Relaxed structures from a DFT study of the step Si-H* + HfCl4 → Si-HfCl3* + HCl on 4H-SiC(0001), with one H on each top Si atom

They can include metastable forms, forms that only their symmetry keeps from distorting, and reference structures, such as a clean host or a free molecule. Many lattices were held, and may come from another functional. Learned potentials proposed many of the starting structures, and made any amorphous part.

A slab (48 C, 24 H and 48 Si atoms), relaxed in r2SCAN+rVV10 with the first 36 atoms held:
120
Lattice="10.6518 0 0 -5.3259 9.2248 0 0 0 21" pbc="T T F"
H 0 0 4.75
H 5.326 0 4.75
H 2.663 1.537 4.75
H 7.989 1.537 4.75
H 0 3.075 4.75
H 5.326 3.075 4.75
H -2.663 4.612 4.75
H 2.663 4.612 4.75
H 0 6.15 4.75
H 5.326 6.15 4.75
H -2.663 7.687 4.75
H 2.663 7.687 4.75
C 0 0 5.848
C 5.326 0 5.848
C 2.663 1.537 5.848
C 7.989 1.537 5.848
C 0 3.075 5.848
C 5.326 3.075 5.848
C -2.663 4.612 5.848
C 2.663 4.612 5.848
C 0 6.15 5.848
C 5.326 6.15 5.848
C -2.663 7.687 5.848
C 2.663 7.687 5.848
Si 3.551 0 6.479
Si 8.877 0 6.479
Si 0.888 1.537 6.479
Si 6.214 1.537 6.479
Si -1.775 3.075 6.479
Si 3.551 3.075 6.479
Si 0.888 4.612 6.479
Si 6.213 4.612 6.479
Si -1.775 6.15 6.479
Si 3.551 6.15 6.479
Si -4.438 7.687 6.479
Si 0.888 7.687 6.479
C 3.551 0 8.366
C 8.876 0 8.366
C 0.888 1.537 8.366
C 6.214 1.538 8.366
C -1.775 3.075 8.366
C 3.551 3.075 8.366
C 0.888 4.612 8.366
C 6.213 4.612 8.366
C -1.775 6.15 8.366
C 3.551 6.15 8.366
C -4.438 7.687 8.366
C 0.888 7.687 8.366
Si 0 0 8.994
Si 5.326 0 8.994
Si 2.663 1.537 8.995
Si 7.989 1.537 8.995
Si 0 3.075 8.995
Si 5.326 3.075 8.995
Si -2.663 4.612 8.994
Si 2.663 4.612 8.994
Si 0 6.15 8.995
Si 5.326 6.15 8.995
Si -2.663 7.687 8.995
Si 2.663 7.687 8.995
C 0 0 10.877
C 5.326 0 10.877
C 2.663 1.537 10.877
C 7.989 1.537 10.877
C 0 3.075 10.877
C 5.326 3.075 10.877
C -2.663 4.612 10.877
C 2.663 4.612 10.877
C 0 6.15 10.877
C 5.326 6.15 10.877
C -2.663 7.687 10.877
C 2.663 7.687 10.877
Si 1.775 0 11.511
Si 7.101 0 11.511
Si -0.888 1.537 11.511
Si 4.438 1.537 11.511
Si 1.775 3.075 11.511
Si 7.101 3.075 11.511
Si -0.888 4.612 11.511
Si 4.438 4.612 11.511
Si -3.55 6.15 11.511
Si 1.775 6.15 11.511
Si -0.888 7.687 11.511
Si 4.438 7.687 11.511
C 1.775 0 13.403
C 7.101 0 13.403
C -0.888 1.537 13.403
C 4.438 1.537 13.403
C 1.775 3.075 13.403
C 7.101 3.075 13.403
C -0.888 4.612 13.403
C 4.438 4.612 13.403
C -3.551 6.15 13.403
C 1.775 6.15 13.403
C -0.888 7.687 13.403
C 4.438 7.687 13.403
Si 0 0 14.019
Si 5.326 0 14.02
Si 2.663 1.537 14.019
Si 7.989 1.537 14.019
Si 0 3.075 14.019
Si 5.326 3.075 14.019
Si -2.663 4.612 14.019
Si 2.663 4.612 14.02
Si 0 6.15 14.019
Si 5.326 6.15 14.019
Si -2.663 7.687 14.019
Si 2.663 7.687 14.019
H 0 0 15.509
H 5.326 0 15.509
H 2.663 1.537 15.509
H 7.989 1.537 15.509
H 0 3.075 15.509
H 5.326 3.075 15.509
H -2.663 4.612 15.509
H 2.663 4.612 15.509
H 0 6.15 15.509
H 5.326 6.15 15.509
H -2.663 7.687 15.509
H 2.663 7.687 15.509

A slab (48 C, 24 H and 48 Si atoms), relaxed in rev-vdW-DF2 with the first 36 atoms held:
120
Lattice="10.6518 0 0 -5.3259 9.2248 0 0 0 21" pbc="T T F"
H 0 0 4.75
H 5.326 0 4.75
H 2.663 1.537 4.75
H 7.989 1.537 4.75
H 0 3.075 4.75
H 5.326 3.075 4.75
H -2.663 4.612 4.75
H 2.663 4.612 4.75
H 0 6.15 4.75
H 5.326 6.15 4.75
H -2.663 7.687 4.75
H 2.663 7.687 4.75
C 0 0 5.848
C 5.326 0 5.848
C 2.663 1.537 5.848
C 7.989 1.537 5.848
C 0 3.075 5.848
C 5.326 3.075 5.848
C -2.663 4.612 5.848
C 2.663 4.612 5.848
C 0 6.15 5.848
C 5.326 6.15 5.848
C -2.663 7.687 5.848
C 2.663 7.687 5.848
Si 3.551 0 6.479
Si 8.877 0 6.479
Si 0.888 1.537 6.479
Si 6.214 1.537 6.479
Si -1.775 3.075 6.479
Si 3.551 3.075 6.479
Si 0.888 4.612 6.479
Si 6.213 4.612 6.479
Si -1.775 6.15 6.479
Si 3.551 6.15 6.479
Si -4.438 7.687 6.479
Si 0.888 7.687 6.479
C 3.551 0 8.374
C 8.877 0 8.374
C 0.888 1.537 8.374
C 6.214 1.537 8.374
C -1.775 3.075 8.374
C 3.551 3.075 8.374
C 0.888 4.612 8.374
C 6.214 4.612 8.374
C -1.775 6.15 8.374
C 3.551 6.15 8.374
C -4.438 7.687 8.374
C 0.888 7.687 8.374
Si 0 0 9.011
Si 5.326 0 9.011
Si 2.663 1.537 9.011
Si 7.989 1.537 9.011
Si 0 3.075 9.011
Si 5.326 3.075 9.011
Si -2.663 4.612 9.011
Si 2.663 4.612 9.011
Si 0 6.15 9.011
Si 5.326 6.15 9.011
Si -2.663 7.687 9.011
Si 2.663 7.687 9.011
C 0 0 10.902
C 5.326 0 10.902
C 2.663 1.537 10.901
C 7.989 1.537 10.901
C 0 3.075 10.901
C 5.326 3.075 10.901
C -2.663 4.612 10.902
C 2.663 4.612 10.902
C 0 6.15 10.901
C 5.326 6.15 10.901
C -2.663 7.687 10.901
C 2.663 7.687 10.901
Si 1.775 0 11.542
Si 7.101 0 11.542
Si -0.888 1.537 11.542
Si 4.438 1.537 11.542
Si 1.775 3.075 11.542
Si 7.101 3.075 11.542
Si -0.888 4.612 11.542
Si 4.438 4.612 11.542
Si -3.551 6.15 11.542
Si 1.775 6.15 11.542
Si -0.888 7.687 11.542
Si 4.438 7.687 11.542
C 1.775 0 13.442
C 7.101 0 13.442
C -0.888 1.537 13.442
C 4.438 1.537 13.442
C 1.775 3.075 13.442
C 7.101 3.075 13.442
C -0.888 4.612 13.442
C 4.438 4.612 13.442
C -3.551 6.15 13.442
C 1.775 6.15 13.442
C -0.888 7.687 13.442
C 4.438 7.687 13.442
Si 0 0 14.066
Si 5.326 0 14.066
Si 2.663 1.537 14.066
Si 7.989 1.537 14.066
Si 0 3.075 14.066
Si 5.326 3.075 14.066
Si -2.663 4.612 14.066
Si 2.663 4.612 14.066
Si 0 6.15 14.066
Si 5.326 6.15 14.066
Si -2.663 7.687 14.066
Si 2.663 7.687 14.066
H 0 0 15.568
H 5.326 0 15.568
H 2.663 1.537 15.568
H 7.989 1.537 15.568
H 0 3.075 15.568
H 5.326 3.075 15.568
H -2.663 4.612 15.568
H 2.663 4.612 15.568
H 0 6.15 15.568
H 5.326 6.15 15.568
H -2.663 7.687 15.568
H 2.663 7.687 15.568

A slab (48 C, 24 H and 48 Si atoms), relaxed in PBEsol with the first 36 atoms held:
120
Lattice="10.6518 0 0 -5.3259 9.2248 0 0 0 21" pbc="T T F"
H 0 0 4.75
H 5.326 0 4.75
H 2.663 1.537 4.75
H 7.989 1.537 4.75
H 0 3.075 4.75
H 5.326 3.075 4.75
H -2.663 4.612 4.75
H 2.663 4.612 4.75
H 0 6.15 4.75
H 5.326 6.15 4.75
H -2.663 7.687 4.75
H 2.663 7.687 4.75
C 0 0 5.848
C 5.326 0 5.848
C 2.663 1.537 5.848
C 7.989 1.537 5.848
C 0 3.075 5.848
C 5.326 3.075 5.848
C -2.663 4.612 5.848
C 2.663 4.612 5.848
C 0 6.15 5.848
C 5.326 6.15 5.848
C -2.663 7.687 5.848
C 2.663 7.687 5.848
Si 3.551 0 6.479
Si 8.877 0 6.479
Si 0.888 1.537 6.479
Si 6.214 1.537 6.479
Si -1.775 3.075 6.479
Si 3.551 3.075 6.479
Si 0.888 4.612 6.479
Si 6.213 4.612 6.479
Si -1.775 6.15 6.479
Si 3.551 6.15 6.479
Si -4.438 7.687 6.479
Si 0.888 7.687 6.479
C 3.551 0 8.368
C 8.877 0 8.368
C 0.888 1.537 8.368
C 6.214 1.537 8.368
C -1.775 3.075 8.368
C 3.551 3.075 8.368
C 0.888 4.612 8.368
C 6.214 4.612 8.368
C -1.775 6.15 8.368
C 3.551 6.15 8.368
C -4.438 7.687 8.368
C 0.888 7.687 8.368
Si 0 0 9
Si 5.326 0 9
Si 2.663 1.537 9
Si 7.989 1.537 9
Si 0 3.075 9
Si 5.326 3.075 9
Si -2.663 4.612 9
Si 2.663 4.612 9
Si 0 6.15 9
Si 5.326 6.15 9
Si -2.663 7.687 9
Si 2.663 7.687 9
C 0 0 10.886
C 5.326 0 10.886
C 2.663 1.537 10.886
C 7.989 1.537 10.886
C 0 3.075 10.886
C 5.326 3.075 10.886
C -2.663 4.612 10.886
C 2.663 4.612 10.886
C 0 6.15 10.886
C 5.326 6.15 10.885
C -2.663 7.687 10.886
C 2.663 7.687 10.886
Si 1.775 0 11.522
Si 7.101 0 11.522
Si -0.888 1.537 11.522
Si 4.438 1.537 11.522
Si 1.775 3.075 11.522
Si 7.101 3.075 11.522
Si -0.888 4.612 11.522
Si 4.438 4.612 11.522
Si -3.551 6.15 11.522
Si 1.775 6.15 11.522
Si -0.888 7.687 11.522
Si 4.438 7.687 11.522
C 1.775 0 13.416
C 7.101 0 13.416
C -0.888 1.537 13.416
C 4.438 1.537 13.416
C 1.775 3.075 13.416
C 7.101 3.075 13.416
C -0.888 4.612 13.416
C 4.438 4.612 13.416
C -3.551 6.15 13.416
C 1.775 6.15 13.416
C -0.888 7.687 13.416
C 4.438 7.687 13.416
Si 0 0 14.035
Si 5.326 0 14.035
Si 2.663 1.537 14.035
Si 7.989 1.537 14.035
Si 0 3.075 14.035
Si 5.326 3.075 14.035
Si -2.663 4.612 14.035
Si 2.663 4.612 14.035
Si 0 6.15 14.035
Si 5.326 6.15 14.035
Si -2.663 7.687 14.035
Si 2.663 7.687 14.035
H 0 0 15.539
H 5.326 0 15.539
H 2.663 1.537 15.539
H 7.989 1.537 15.539
H 0 3.075 15.539
H 5.326 3.075 15.539
H -2.663 4.612 15.539
H 2.663 4.612 15.539
H 0 6.15 15.539
H 5.326 6.15 15.539
H -2.663 7.687 15.539
H 2.663 7.687 15.539

A slab (48 C, 3 Cl, 23 H, 1 Hf and 48 Si atoms), relaxed in r2SCAN+rVV10 with the first 36 atoms held:
123
Lattice="10.6518 0 0 -5.3259 9.2248 0 0 0 23" pbc="T T F"
H 0 0 4.75
H 5.326 0 4.75
H 2.663 1.537 4.75
H 7.989 1.537 4.75
H 0 3.075 4.75
H 5.326 3.075 4.75
H -2.663 4.612 4.75
H 2.663 4.612 4.75
H 0 6.15 4.75
H 5.326 6.15 4.75
H -2.663 7.687 4.75
H 2.663 7.687 4.75
C 0 0 5.848
C 5.326 0 5.848
C 2.663 1.537 5.848
C 7.989 1.537 5.848
C 0 3.075 5.848
C 5.326 3.075 5.848
C -2.663 4.612 5.848
C 2.663 4.612 5.848
C 0 6.15 5.848
C 5.326 6.15 5.848
C -2.663 7.687 5.848
C 2.663 7.687 5.848
Si 3.551 0 6.479
Si 8.877 0 6.479
Si 0.888 1.537 6.479
Si 6.214 1.537 6.479
Si -1.775 3.075 6.479
Si 3.551 3.075 6.479
Si 0.888 4.612 6.479
Si 6.213 4.612 6.479
Si -1.775 6.15 6.479
Si 3.551 6.15 6.479
Si -4.438 7.687 6.479
Si 0.888 7.687 6.479
C 3.55 0.001 8.366
C 8.877 0 8.366
C 0.889 1.537 8.366
C 6.213 1.539 8.37
C -1.773 3.074 8.365
C 3.551 3.075 8.369
C 0.89 4.613 8.37
C 6.213 4.611 8.365
C -1.776 6.15 8.366
C 3.55 6.149 8.365
C 0.886 7.689 8.365
C 6.213 7.686 8.367
Si 0.001 0 8.994
Si 5.324 0.001 8.996
Si 2.663 1.538 8.998
Si 7.99 1.538 8.995
Si 0.002 3.074 8.996
Si 5.324 3.078 9.003
Si 2.666 4.613 9.003
Si 7.989 4.61 8.992
Si 5.324 6.147 8.994
Si -0.001 6.151 8.995
Si -2.663 7.688 8.994
Si 2.661 7.686 8.992
C 0.001 -0.001 10.878
C 5.322 0.002 10.88
C 2.663 1.538 10.884
C 7.992 1.537 10.879
C 0.003 3.072 10.881
C 5.324 3.081 10.89
C 2.669 4.614 10.89
C 7.99 4.607 10.871
C 5.325 6.148 10.872
C -0.002 6.152 10.879
C -2.664 7.687 10.878
C 2.658 7.686 10.871
Si 1.775 0 11.509
Si 7.099 0.001 11.506
Si -0.886 1.536 11.515
Si 4.438 1.541 11.52
Si 1.779 3.077 11.52
Si 7.101 3.074 11.513
Si -0.886 4.611 11.506
Si 4.446 4.626 11.545
Si 1.774 6.149 11.513
Si 7.096 6.143 11.501
Si -0.89 7.688 11.514
Si 4.435 7.68 11.501
C 7.094 0.006 13.392
C -0.885 1.535 13.421
C 4.437 1.543 13.411
C 1.781 3.076 13.411
C 7.103 3.073 13.403
C -0.879 4.609 13.392
C 7.106 6.138 13.374
C 1.773 6.15 13.403
C -0.89 7.689 13.42
C 4.426 7.685 13.374
C -3.554 9.219 13.414
C 4.452 4.637 13.457
Si 5.326 0.007 14.028
Si 2.665 1.54 14.031
Si 7.983 1.536 14.024
Si 0.006 3.079 14.028
Si 5.33 3.082 14.04
Si -2.654 4.611 13.998
Si 2.667 4.619 14.04
Si 0.002 6.144 14.023
Si -2.676 7.661 13.978
Si 2.657 7.694 13.997
Si 5.311 9.199 13.978
Si 5.355 6.2 14.144
H 5.335 0.005 15.517
H 2.662 1.536 15.52
H 7.977 1.528 15.514
H 0 3.086 15.517
H 5.347 3.051 15.529
H -2.626 4.619 15.48
H 2.632 4.62 15.53
H -0.002 6.136 15.513
H -2.775 7.596 15.495
H 2.65 7.722 15.479
H 5.305 9.078 15.496
Hf 5.824 7.02 16.868
Cl 6.821 5.194 17.829
Cl 3.75 7.003 17.841
Cl -3.74 8.864 17.789

A slab (48 C, 3 Cl, 23 H, 1 Hf and 48 Si atoms), relaxed in rev-vdW-DF2 with the first 36 atoms held:
123
Lattice="10.6518 0 0 -5.3259 9.2248 0 0 0 23" pbc="T T F"
H 0 0 4.75
H 5.326 0 4.75
H 2.663 1.537 4.75
H 7.989 1.537 4.75
H 0 3.075 4.75
H 5.326 3.075 4.75
H -2.663 4.612 4.75
H 2.663 4.612 4.75
H 0 6.15 4.75
H 5.326 6.15 4.75
H -2.663 7.687 4.75
H 2.663 7.687 4.75
C 0 0 5.848
C 5.326 0 5.848
C 2.663 1.537 5.848
C 7.989 1.537 5.848
C 0 3.075 5.848
C 5.326 3.075 5.848
C -2.663 4.612 5.848
C 2.663 4.612 5.848
C 0 6.15 5.848
C 5.326 6.15 5.848
C -2.663 7.687 5.848
C 2.663 7.687 5.848
Si 3.551 0 6.479
Si 8.877 0 6.479
Si 0.888 1.537 6.479
Si 6.214 1.537 6.479
Si -1.775 3.075 6.479
Si 3.551 3.075 6.479
Si 0.888 4.612 6.479
Si 6.213 4.612 6.479
Si -1.775 6.15 6.479
Si 3.551 6.15 6.479
Si -4.438 7.687 6.479
Si 0.888 7.687 6.479
C 3.55 0.001 8.374
C 8.877 0 8.374
C 0.889 1.537 8.374
C 6.213 1.539 8.378
C -1.773 3.074 8.373
C 3.551 3.075 8.377
C 0.89 4.613 8.378
C 6.214 4.611 8.373
C -1.776 6.15 8.374
C 3.55 6.149 8.373
C -4.439 7.686 8.375
C 0.886 7.688 8.373
Si 0.001 0 9.009
Si 5.324 0.001 9.011
Si 2.663 1.538 9.013
Si 7.99 1.538 9.01
Si 0.002 3.074 9.011
Si 5.325 3.078 9.018
Si 2.667 4.613 9.017
Si 7.989 4.61 9.007
Si 5.324 6.147 9.008
Si 0 6.151 9.01
Si -2.663 7.688 9.009
Si 2.661 7.686 9.007
C 0.001 0 10.901
C 5.322 0.002 10.903
C 2.663 1.538 10.906
C 7.992 1.537 10.902
C 0.003 3.073 10.903
C 5.324 3.081 10.913
C 2.67 4.614 10.913
C 7.99 4.607 10.894
C 5.325 6.148 10.894
C -0.002 6.152 10.902
C -2.664 7.688 10.901
C 2.658 7.686 10.894
Si 1.775 0 11.538
Si 7.099 0.001 11.535
Si -0.886 1.536 11.543
Si 4.439 1.542 11.548
Si 1.779 3.077 11.549
Si 7.101 3.074 11.542
Si -0.886 4.611 11.535
Si 1.775 6.149 11.542
Si 7.096 6.143 11.529
Si -0.889 7.688 11.543
Si 4.435 7.68 11.529
Si 4.446 4.626 11.575
C 7.094 0.007 13.429
C 4.437 1.543 13.448
C 1.781 3.077 13.448
C 7.103 3.073 13.441
C -0.879 4.61 13.429
C 1.773 6.15 13.44
C 7.104 6.138 13.41
C 4.426 7.684 13.409
C -0.885 1.537 13.458
C 4.453 4.639 13.494
C -0.889 7.69 13.457
C -3.553 9.22 13.452
Si -2.654 4.612 14.042
Si -2.677 7.661 14.021
Si 2.657 7.695 14.041
Si 5.311 9.199 14.021
Si 5.327 0.008 14.072
Si 2.665 1.541 14.077
Si 7.983 1.536 14.069
Si 0.006 3.08 14.073
Si 5.33 3.083 14.085
Si 2.668 4.62 14.085
Si 0.002 6.144 14.068
Si 5.355 6.202 14.193
H -2.62 4.617 15.535
H 2.646 7.726 15.534
H 5.337 0.006 15.575
H 2.664 1.539 15.577
H 7.978 1.528 15.571
H 5.346 3.049 15.586
H 0 3.087 15.575
H 2.631 4.618 15.586
H -0.003 6.136 15.571
H -2.778 7.593 15.55
H 5.304 9.076 15.551
Hf 5.825 7.025 16.925
Cl -3.741 8.881 17.848
Cl 6.825 5.187 17.878
Cl 3.737 6.992 17.888

A slab (48 C, 3 Cl, 23 H, 1 Hf and 48 Si atoms), relaxed in PBEsol with the first 36 atoms held:
123
Lattice="10.6518 0 0 -5.3259 9.2248 0 0 0 23" pbc="T T F"
H 0 0 4.75
H 5.326 0 4.75
H 2.663 1.537 4.75
H 7.989 1.537 4.75
H 0 3.075 4.75
H 5.326 3.075 4.75
H -2.663 4.612 4.75
H 2.663 4.612 4.75
H 0 6.15 4.75
H 5.326 6.15 4.75
H -2.663 7.687 4.75
H 2.663 7.687 4.75
C 0 0 5.848
C 5.326 0 5.848
C 2.663 1.537 5.848
C 7.989 1.537 5.848
C 0 3.075 5.848
C 5.326 3.075 5.848
C -2.663 4.612 5.848
C 2.663 4.612 5.848
C 0 6.15 5.848
C 5.326 6.15 5.848
C -2.663 7.687 5.848
C 2.663 7.687 5.848
Si 3.551 0 6.479
Si 8.877 0 6.479
Si 0.888 1.537 6.479
Si 6.214 1.537 6.479
Si -1.775 3.075 6.479
Si 3.551 3.075 6.479
Si 0.888 4.612 6.479
Si 6.213 4.612 6.479
Si -1.775 6.15 6.479
Si 3.551 6.15 6.479
Si -4.438 7.687 6.479
Si 0.888 7.687 6.479
C 3.55 0.001 8.368
C 0.889 1.537 8.368
C 6.213 1.539 8.373
C -1.773 3.073 8.366
C 3.551 3.075 8.371
C 0.889 4.612 8.373
C 6.213 4.611 8.366
C -1.776 6.149 8.368
C 3.549 6.149 8.366
C 0.885 7.688 8.366
C 6.213 7.686 8.368
C 3.55 9.224 8.368
Si 0 0 8.997
Si 5.324 0 9.001
Si 2.663 1.538 9.001
Si 7.991 1.537 9
Si 0.001 3.073 9
Si 5.324 3.078 9.007
Si 2.666 4.613 9.007
Si 7.989 4.608 8.995
Si 5.324 6.146 8.996
Si -0.001 6.151 9
Si -2.663 7.688 8.997
Si 2.66 7.686 8.995
C 5.322 0 10.888
C 2.663 1.538 10.889
C 7.992 1.536 10.887
C 0.002 3.071 10.888
C 5.323 3.082 10.897
C 2.67 4.614 10.897
C 7.99 4.605 10.876
C 5.324 6.147 10.876
C -0.003 6.152 10.887
C -2.664 7.687 10.884
C 2.657 7.685 10.876
C -5.326 9.224 10.884
Si 1.775 0 11.514
Si 7.099 -0.001 11.516
Si -0.886 1.534 11.526
Si 4.438 1.541 11.528
Si 1.779 3.077 11.528
Si 7.101 3.073 11.522
Si -0.887 4.61 11.516
Si 1.774 6.148 11.521
Si 7.096 6.141 11.505
Si -0.891 7.687 11.526
Si 4.433 7.679 11.505
Si 4.446 4.626 11.557
C 7.094 0.004 13.405
C -0.884 1.533 13.439
C 4.437 1.544 13.422
C 1.781 3.077 13.422
C 7.102 3.072 13.414
C -0.881 4.608 13.405
C 1.772 6.149 13.413
C 7.102 6.135 13.378
C -0.893 7.689 13.438
C 4.424 7.682 13.379
C -3.553 9.22 13.421
C 4.455 4.642 13.471
Si 5.326 0.009 14.042
Si 2.665 1.541 14.043
Si 7.98 1.535 14.038
Si 0.007 3.08 14.042
Si -2.657 4.611 14.012
Si 0.002 6.142 14.038
Si -2.685 7.659 13.983
Si 2.658 7.692 14.012
Si 5.313 9.192 13.983
Si 5.329 3.083 14.053
Si 2.668 4.62 14.053
Si 5.358 6.206 14.163
H 5.34 0.012 15.546
H 2.661 1.535 15.546
H 7.97 1.528 15.542
H 0.003 3.093 15.546
H -2.639 4.624 15.511
H 0.001 6.129 15.542
H -2.815 7.6 15.523
H 2.659 7.713 15.511
H 5.329 9.051 15.524
H 5.35 3.048 15.557
H 2.627 4.621 15.556
Hf 5.888 7.122 16.85
Cl 6.892 5.316 17.835
Cl 3.825 7.115 17.842
Cl -3.682 8.97 17.761
